Relaxed structures: R-3m Th3N4(0001) on I-42d CuInS2(101)

8 cells of Th3N4(0001) on 3 of CuInS2(101), with [10-10] along [11-1]; the film is strained by +1.1% and −2.7% in the plane and +0.9% along its normal. The learned potential PET-MAD placed the film on the substrate, for up to three pairs of terminations. DFT then relaxed up to 6 Å on each side of the interface, with the rest of the substrate held and the rest of the film rigid, and the same atoms of each slab alone.

The interface (30 Cu, 30 In, 64 N, 60 S and 48 Th atoms), relaxed in r2SCAN+rVV10:
232
Lattice="-2.7485 6.1944 0 -13.7427 -6.1944 0 0 0 56" pbc="T T F"
S -12.278 -4.136 6.953
S -9.529 2.058 6.953
S -4.032 2.058 6.953
Cu -13.749 -5.532 7.59
Cu -11 0.662 7.59
Cu -5.503 0.662 7.59
Cu -13.433 -2.775 8.241
Cu -7.936 -2.775 8.241
Cu -5.187 3.42 8.241
S -12.501 -0.626 8.42
S -7.004 -0.626 8.42
S -1.507 -0.626 8.42
In -11.098 -4.754 9.001
In -8.35 1.441 9.001
In -2.853 1.441 9.001
S -15.016 -2.957 9.785
S -9.519 -2.957 9.785
S -6.77 3.237 9.785
In -10.993 -1.04 10.369
In -5.496 -1.04 10.369
In -2.747 5.154 10.369
S -12.349 -5.336 11.109
S -9.6 0.859 11.109
S -4.103 0.859 11.109
Cu -13.73 -3.565 11.591
Cu -8.233 -3.566 11.591
Cu -5.484 2.629 11.591
S -12.528 -1.709 12.203
S -7.031 -1.709 12.203
S -4.282 4.486 12.203
Cu -13.743 0.145 12.819
Cu -8.246 0.145 12.819
Cu -2.749 0.145 12.819
S -9.62 -4.267 13.292
S -6.871 1.927 13.292
S -1.374 1.927 13.292
In -10.994 -2.343 14.05
In -5.497 -2.343 14.05
In -2.749 3.852 14.05
S -14.957 -0.489 14.666
S -9.46 -0.489 14.666
S -3.963 -0.489 14.666
In -13.743 -4.83 15.282
In -10.994 1.364 15.282
In -5.497 1.364 15.282
S -12.368 -2.906 16.041
S -6.871 -2.906 16.041
S -4.123 3.289 16.041
Cu -13.743 -1.123 16.514
Cu -8.246 -1.123 16.514
Cu -2.748 -1.123 16.514
S -12.528 0.73 17.13
S -7.031 0.73 17.13
S -1.534 0.73 17.13
Cu -10.994 -3.611 17.745
Cu -8.246 2.584 17.745
Cu -2.749 2.584 17.745
S -15.117 -1.828 18.218
S -9.62 -1.828 18.218
S -4.123 -1.828 18.218
In -13.743 -6.098 18.977
In -10.994 0.097 18.977
In -5.497 0.096 18.977
S -12.209 -4.244 19.593
S -9.46 1.95 19.593
S -3.963 1.95 19.593
In -13.743 -2.391 20.208
In -8.246 -2.391 20.208
In -5.497 3.803 20.208
S -12.368 -0.467 20.967
S -6.871 -0.467 20.967
S -1.374 -0.467 20.967
Cu -10.994 -4.878 21.44
Cu -8.246 1.316 21.44
Cu -2.749 1.316 21.44
S -9.78 -3.025 22.056
S -7.031 3.17 22.056
S -1.534 3.17 22.056
Cu -10.994 -1.171 22.671
Cu -5.497 -1.171 22.671
Cu -2.749 5.023 22.671
S -15.117 0.611 23.144
S -9.62 0.611 23.144
S -4.123 0.611 23.144
In -13.743 -3.659 23.903
In -8.246 -3.659 23.903
In -5.497 2.536 23.903
S -12.209 -1.805 24.519
S -6.712 -1.805 24.519
S -3.963 4.389 24.519
In -13.743 0.048 25.135
In -8.246 0.048 25.135
In -2.749 0.048 25.135
S -9.656 -4.19 25.875
S -6.823 1.929 25.935
S -1.373 1.975 25.893
Cu -10.996 -2.397 26.392
Cu -8.242 3.7 26.363
Cu -2.821 3.695 26.424
S -4.239 -0.651 26.95
S -15.338 -0.589 26.891
S -9.824 -0.504 26.995
Cu -13.677 -4.865 27.56
Cu -11.107 1.329 27.647
Cu -5.517 1.15 27.683
S -12.408 -3.034 28.107
S -9.656 3.069 28.066
S -3.998 2.814 28.222
In -8.161 -1.089 28.727
In -13.75 -1.032 28.714
In -5.344 4.832 28.691
S -1.015 0.431 29.402
S -12.381 0.824 29.469
S -6.767 0.743 29.611
In -8.273 2.651 30.098
In -11.166 -3.507 30.207
In -2.473 2.256 30.175
S -4.342 -1.364 30.371
S -15.205 -1.671 30.631
S -9.276 -1.879 30.796
N -12.152 -3.354 32.117
N -2.128 1.593 32.224
N -8.573 2.336 32.201
Th -3.694 5.657 32.478
N -11.964 0.633 32.602
N -4.87 3.814 32.602
Th -14.355 -2.97 33.146
N -5.47 -0.095 33.056
Th -7.649 0.279 33.053
Th -11.045 -1.331 33.169
Th -10.723 2.454 33.187
Th -7.141 4.084 33.168
Th -14.083 0.938 33.303
Th -4.173 1.761 33.339
N -15.496 -0.956 33.597
N -8.82 -1.6 33.713
N -13.556 -4.601 34.698
N -6.434 2.108 34.743
N -12.915 -1.327 34.847
N -9.844 0.757 34.772
N -10.214 -3.796 34.911
N -3.177 -0.455 34.985
N -6.481 -2.092 35.145
N -2.882 3.124 35.11
Th -15.369 -1.109 36.027
Th -8.721 -1.769 36.095
Th -5.344 -0.273 36.139
Th -12.217 -3.299 36.246
Th -11.885 0.576 36.206
Th -1.918 1.314 36.187
Th -8.461 2.157 36.213
Th -5.014 3.687 36.18
N -14.399 -3.059 37.37
N -10.964 -1.511 37.37
N -7.528 0.038 37.37
N -14.056 0.812 37.37
N -4.092 1.586 37.37
N -10.62 2.361 37.37
N -7.185 3.909 37.37
N -3.749 5.458 37.37
Th -13.456 -5.169 39.231
Th -10.02 -3.62 39.231
Th -6.584 -2.072 39.231
Th -13.112 -1.297 39.231
Th -3.149 -0.523 39.231
Th -9.677 0.251 39.231
Th -6.241 1.8 39.231
Th -2.805 3.348 39.231
N -12.22 -3.322 39.82
N -8.784 -1.774 39.82
N -15.312 -0.999 39.82
N -5.348 -0.225 39.82
N -11.876 0.549 39.82
N -1.913 1.324 39.82
N -8.44 2.098 39.82
N -5.005 3.646 39.82
N -13.468 -5.141 41.694
N -10.032 -3.593 41.694
N -6.597 -2.044 41.694
N -13.125 -1.27 41.694
N -3.161 -0.496 41.694
N -9.689 0.279 41.694
N -6.253 1.827 41.694
N -2.818 3.376 41.694
Th -12.234 -3.294 42.285
Th -8.799 -1.745 42.285
Th -15.326 -0.971 42.285
Th -5.363 -0.197 42.285
Th -11.891 0.577 42.285
Th -1.927 1.352 42.285
Th -8.455 2.126 42.285
Th -5.019 3.675 42.285
N -14.382 -3.083 44.141
N -10.947 -1.534 44.141
N -7.511 0.014 44.141
N -14.039 0.789 44.141
N -4.075 1.563 44.141
N -10.603 2.337 44.141
N -7.167 3.886 44.141
N -3.732 5.434 44.141
Th -13.432 -5.183 45.348
Th -9.997 -3.634 45.348
Th -6.561 -2.086 45.348
Th -13.089 -1.311 45.348
Th -3.125 -0.537 45.348
Th -9.653 0.237 45.348
Th -6.218 1.786 45.348
Th -2.782 3.334 45.348
N -12.214 -3.342 46.556
N -8.778 -1.794 46.556
N -15.306 -1.019 46.556
N -5.342 -0.245 46.556
N -11.87 0.529 46.556
N -1.907 1.304 46.556
N -8.435 2.078 46.556
N -4.999 3.627 46.556
Th -14.263 -3.266 48.397
Th -10.827 -1.718 48.397
Th -7.391 -0.169 48.397
Th -13.919 0.605 48.397
Th -3.956 1.379 48.397
Th -10.483 2.154 48.397
Th -7.048 3.702 48.397
Th -3.612 5.251 48.397
N -13.374 -5.286 48.991
N -9.938 -3.737 48.991
N -6.502 -2.189 48.991
N -13.03 -1.414 48.991
N -3.067 -0.64 48.991
N -9.594 0.134 48.991
N -6.159 1.683 48.991
N -2.723 3.231 48.991

The strained slab of R-3m Th3N4(0001) alone (64 N and 48 Th atoms), relaxed in r2SCAN+rVV10:
112
Lattice="-2.7485 6.1944 0 -13.7427 -6.1944 0 0 0 30.24" pbc="T T F"
N -12.106 -3.283 6.937
N -8.67 -1.734 6.937
N -15.198 -0.96 6.937
N -5.235 -0.185 6.937
N -11.762 0.589 6.938
N -1.799 1.363 6.937
N -8.326 2.138 6.938
N -4.891 3.686 6.937
Th -14.307 -2.987 7.493
Th -10.871 -1.439 7.493
Th -7.435 0.11 7.493
Th -13.963 0.884 7.493
Th -4 1.659 7.493
Th -10.527 2.433 7.493
Th -7.091 3.981 7.493
Th -3.656 5.53 7.493
N -13.311 -5.172 9.333
N -9.876 -3.623 9.333
N -6.44 -2.075 9.333
N -12.967 -1.3 9.333
N -3.004 -0.526 9.333
N -9.532 0.248 9.333
N -6.096 1.797 9.333
N -2.661 3.345 9.333
Th -12.062 -3.351 10.527
Th -8.626 -1.803 10.527
Th -15.154 -1.028 10.527
Th -5.19 -0.254 10.527
Th -11.718 0.52 10.527
Th -1.755 1.294 10.527
Th -8.282 2.069 10.527
Th -4.847 3.617 10.527
N -14.227 -3.11 11.736
N -10.791 -1.561 11.736
N -7.356 -0.012 11.736
N -13.883 0.762 11.736
N -3.92 1.536 11.736
N -10.448 2.31 11.736
N -7.012 3.859 11.736
N -3.576 5.408 11.736
Th -13.283 -5.219 13.597
Th -9.848 -3.671 13.597
Th -6.412 -2.122 13.597
Th -12.94 -1.348 13.597
Th -2.976 -0.573 13.597
Th -9.504 0.201 13.597
Th -6.069 1.749 13.597
Th -2.633 3.298 13.597
N -12.047 -3.373 14.185
N -8.611 -1.824 14.185
N -15.139 -1.05 14.185
N -5.176 -0.275 14.185
N -11.704 0.499 14.185
N -1.74 1.273 14.185
N -8.268 2.048 14.185
N -4.832 3.596 14.185
N -13.296 -5.192 16.06
N -9.86 -3.643 16.06
N -6.424 -2.095 16.06
N -12.952 -1.32 16.06
N -2.989 -0.546 16.06
N -9.516 0.228 16.06
N -6.081 1.777 16.06
N -2.645 3.325 16.06
Th -12.062 -3.344 16.651
Th -8.626 -1.796 16.651
Th -15.154 -1.021 16.651
Th -5.19 -0.247 16.651
Th -11.718 0.527 16.651
Th -1.755 1.301 16.651
Th -8.283 2.076 16.651
Th -4.847 3.624 16.651
N -14.21 -3.133 18.506
N -10.774 -1.585 18.506
N -7.339 -0.036 18.506
N -13.866 0.738 18.506
N -3.903 1.513 18.506
N -10.431 2.287 18.506
N -6.995 3.836 18.506
N -3.559 5.384 18.506
Th -13.26 -5.233 19.714
Th -9.824 -3.684 19.714
Th -6.389 -2.136 19.714
Th -12.917 -1.362 19.714
Th -2.953 -0.587 19.714
Th -9.481 0.187 19.714
Th -6.045 1.736 19.714
Th -2.609 3.284 19.714
N -12.041 -3.392 20.922
N -8.606 -1.844 20.922
N -15.133 -1.07 20.922
N -5.17 -0.295 20.922
N -11.698 0.479 20.922
N -1.734 1.253 20.922
N -8.262 2.028 20.922
N -4.827 3.576 20.922
Th -14.09 -3.317 22.762
Th -10.655 -1.768 22.762
Th -7.219 -0.219 22.762
Th -13.747 0.555 22.762
Th -3.783 1.329 22.762
Th -10.311 2.103 22.762
Th -6.875 3.652 22.762
Th -3.44 5.2 22.762
N -13.201 -5.336 23.356
N -9.766 -3.788 23.356
N -6.33 -2.239 23.356
N -12.858 -1.465 23.356
N -2.894 -0.691 23.356
N -9.422 0.084 23.356
N -5.986 1.632 23.356
N -2.551 3.181 23.356

The interface (30 Cu, 30 In, 64 N, 60 S and 48 Th atoms), relaxed in r2SCAN+rVV10:
232
Lattice="-2.7485 6.1944 0 -13.7427 -6.1944 0 0 0 56" pbc="T T F"
S -12.39 -0.529 6.967
S -6.893 -0.529 6.967
S -1.396 -0.528 6.967
S -14.881 -2.906 8.168
S -9.383 -2.906 8.168
S -6.635 3.288 8.168
In -13.353 1.217 8.252
In -7.856 1.217 8.252
In -2.358 1.217 8.252
In -10.977 -1.175 8.832
In -5.48 -1.175 8.832
In -2.731 5.019 8.832
S -12.477 -5.368 9.749
S -9.729 0.827 9.749
S -4.232 0.827 9.749
Cu -13.845 -3.522 10.107
Cu -8.348 -3.522 10.107
Cu -5.6 2.672 10.107
S -12.506 -1.733 10.751
S -7.009 -1.733 10.751
S -4.26 4.461 10.751
Cu -13.725 0.115 11.354
Cu -8.227 0.115 11.354
Cu -2.73 0.115 11.354
S -9.634 -4.272 11.863
S -6.885 1.922 11.863
S -1.388 1.922 11.863
In -10.994 -2.343 12.611
In -5.497 -2.343 12.611
In -2.749 3.852 12.611
S -14.957 -0.489 13.227
S -9.46 -0.489 13.227
S -3.963 -0.489 13.227
In -13.743 -4.83 13.843
In -10.994 1.364 13.843
In -5.497 1.364 13.843
S -12.368 -2.906 14.601
S -6.871 -2.906 14.601
S -4.123 3.289 14.601
Cu -13.743 -1.123 15.074
Cu -8.246 -1.123 15.074
Cu -2.748 -1.123 15.074
S -12.528 0.73 15.69
S -7.031 0.73 15.69
S -1.534 0.73 15.69
Cu -10.994 -3.611 16.306
Cu -8.246 2.584 16.306
Cu -2.749 2.584 16.306
S -15.117 -1.828 16.779
S -9.62 -1.828 16.779
S -4.123 -1.828 16.779
In -13.743 -6.098 17.537
In -10.994 0.097 17.537
In -5.497 0.096 17.537
S -12.209 -4.244 18.153
S -9.46 1.95 18.153
S -3.963 1.95 18.153
In -13.743 -2.391 18.769
In -8.246 -2.391 18.769
In -5.497 3.803 18.769
S -12.368 -0.467 19.528
S -6.871 -0.467 19.528
S -1.374 -0.467 19.528
Cu -10.994 -4.878 20
Cu -8.246 1.316 20
Cu -2.749 1.316 20
S -9.78 -3.025 20.616
S -7.031 3.17 20.616
S -1.534 3.17 20.616
Cu -10.994 -1.171 21.232
Cu -5.497 -1.171 21.232
Cu -2.749 5.023 21.232
S -15.117 0.611 21.705
S -9.62 0.611 21.705
S -4.123 0.611 21.705
In -13.743 -3.659 22.464
In -8.246 -3.659 22.464
In -5.497 2.536 22.464
S -12.209 -1.805 23.079
S -6.712 -1.805 23.079
S -3.963 4.389 23.079
In -13.743 0.048 23.695
In -8.246 0.048 23.695
In -2.749 0.048 23.695
S -9.62 -4.222 24.454
S -6.871 1.973 24.454
S -1.374 1.973 24.454
Cu -10.994 -2.439 24.927
Cu -5.497 -2.439 24.927
Cu -2.749 3.755 24.927
S -15.277 -0.586 25.543
S -9.78 -0.586 25.543
S -4.282 -0.586 25.543
Cu -5.445 1.3 26.113
Cu -13.754 -4.947 26.213
Cu -11.021 1.245 26.166
S -9.672 3.062 26.562
S -12.35 -3.183 26.65
S -4.086 3.063 26.658
In -2.655 -1.145 27.321
In -13.774 -1.294 27.394
In -8.236 -1.202 27.394
S -6.713 0.706 27.917
S -12.23 0.563 27.993
S -1.242 0.676 28.259
In -8.212 2.592 28.492
In -11.033 -3.788 28.673
In -2.846 2.553 28.78
S -4.216 -1.556 29.195
S -9.562 -1.88 29.391
S -15.151 -1.714 29.378
Cu -10.66 0.088 29.491
Cu -5.189 0.448 29.539
Cu -1.177 0.016 30.389
S -9.434 1.713 30.365
Cu -13.885 -2.984 30.706
S -4.409 2.154 30.722
S -12.105 -4.329 30.777
Cu -8.41 -3.109 30.787
Cu -5.935 3.823 31.023
N -1.319 -0.365 32.199
N -4.596 -1.97 32.383
N -14.746 -2.743 32.462
N -11.306 -1.005 32.549
N -8.325 -3.4 32.712
N -7.744 0.314 32.858
Th -9.996 0.725 33.122
Th -3.162 3.811 33.144
Th -13.85 -4.742 33.233
Th -10.515 -3.069 33.171
Th -6.821 -1.684 33.248
Th -13.477 -0.931 33.283
Th -3.436 -0.138 33.257
Th -6.625 2.211 33.366
N -11.628 -5.039 33.797
N -4.357 1.949 33.847
N -12.645 -2.622 34.868
N -15.788 -1.083 34.877
N -8.665 2.529 34.861
N -5.45 4.387 34.862
N -1.801 1.469 34.956
N -9.062 -1.507 35.064
N -5.682 -0.154 35.114
N -11.957 0.825 35.188
Th -11.474 -5.089 36.175
Th -8.128 -3.551 36.235
Th -7.774 0.241 36.235
Th -4.323 1.807 36.196
Th -14.65 -2.793 36.269
Th -4.679 -1.965 36.318
Th -11.21 -1.169 36.273
Th -1.215 -0.468 36.288
N -13.718 -4.846 37.456
N -10.282 -3.297 37.456
N -6.846 -1.749 37.456
N -13.374 -0.974 37.456
N -3.411 -0.2 37.456
N -9.938 0.574 37.456
N -6.503 2.123 37.456
N -3.067 3.672 37.456
Th -12.431 -3.084 39.318
Th -8.995 -1.535 39.318
Th -15.523 -0.761 39.318
Th -5.559 0.013 39.318
Th -12.087 0.788 39.318
Th -2.124 1.562 39.318
Th -8.651 2.336 39.318
Th -5.216 3.885 39.318
N -11.538 -5.109 39.906
N -8.102 -3.56 39.906
N -14.63 -2.786 39.906
N -4.666 -2.011 39.906
N -11.194 -1.237 39.906
N -1.231 -0.463 39.906
N -7.759 0.311 39.906
N -4.323 1.86 39.906
N -12.443 -3.056 41.78
N -9.007 -1.508 41.78
N -15.535 -0.734 41.78
N -5.571 0.041 41.78
N -12.099 0.815 41.78
N -2.136 1.589 41.78
N -8.664 2.364 41.78
N -5.228 3.912 41.78
Th -11.553 -5.08 42.371
Th -8.117 -3.532 42.371
Th -14.645 -2.757 42.371
Th -4.681 -1.983 42.371
Th -11.209 -1.209 42.371
Th -1.245 -0.435 42.371
Th -7.773 0.34 42.371
Th -4.338 1.888 42.371
N -13.701 -4.869 44.227
N -10.265 -3.321 44.227
N -6.829 -1.772 44.227
N -13.357 -0.998 44.227
N -3.394 -0.223 44.227
N -9.921 0.551 44.227
N -6.486 2.099 44.227
N -3.05 3.648 44.227
Th -12.407 -3.098 45.434
Th -8.972 -1.549 45.434
Th -15.499 -0.775 45.434
Th -5.536 0 45.434
Th -12.064 0.774 45.434
Th -2.1 1.548 45.434
Th -8.628 2.322 45.434
Th -5.192 3.871 45.434
N -11.532 -5.128 46.642
N -8.096 -3.58 46.642
N -14.624 -2.806 46.642
N -4.661 -2.031 46.642
N -11.188 -1.257 46.642
N -1.225 -0.483 46.642
N -7.753 0.291 46.642
N -4.317 1.84 46.642
Th -13.581 -5.053 48.483
Th -10.145 -3.504 48.483
Th -6.71 -1.956 48.483
Th -13.237 -1.181 48.483
Th -3.274 -0.407 48.483
Th -9.802 0.367 48.483
Th -6.366 1.916 48.483
Th -2.93 3.464 48.483
N -12.348 -3.201 49.077
N -8.913 -1.652 49.077
N -15.44 -0.878 49.077
N -5.477 -0.104 49.077
N -12.005 0.671 49.077
N -2.041 1.445 49.077
N -8.569 2.219 49.077
N -5.133 3.768 49.077
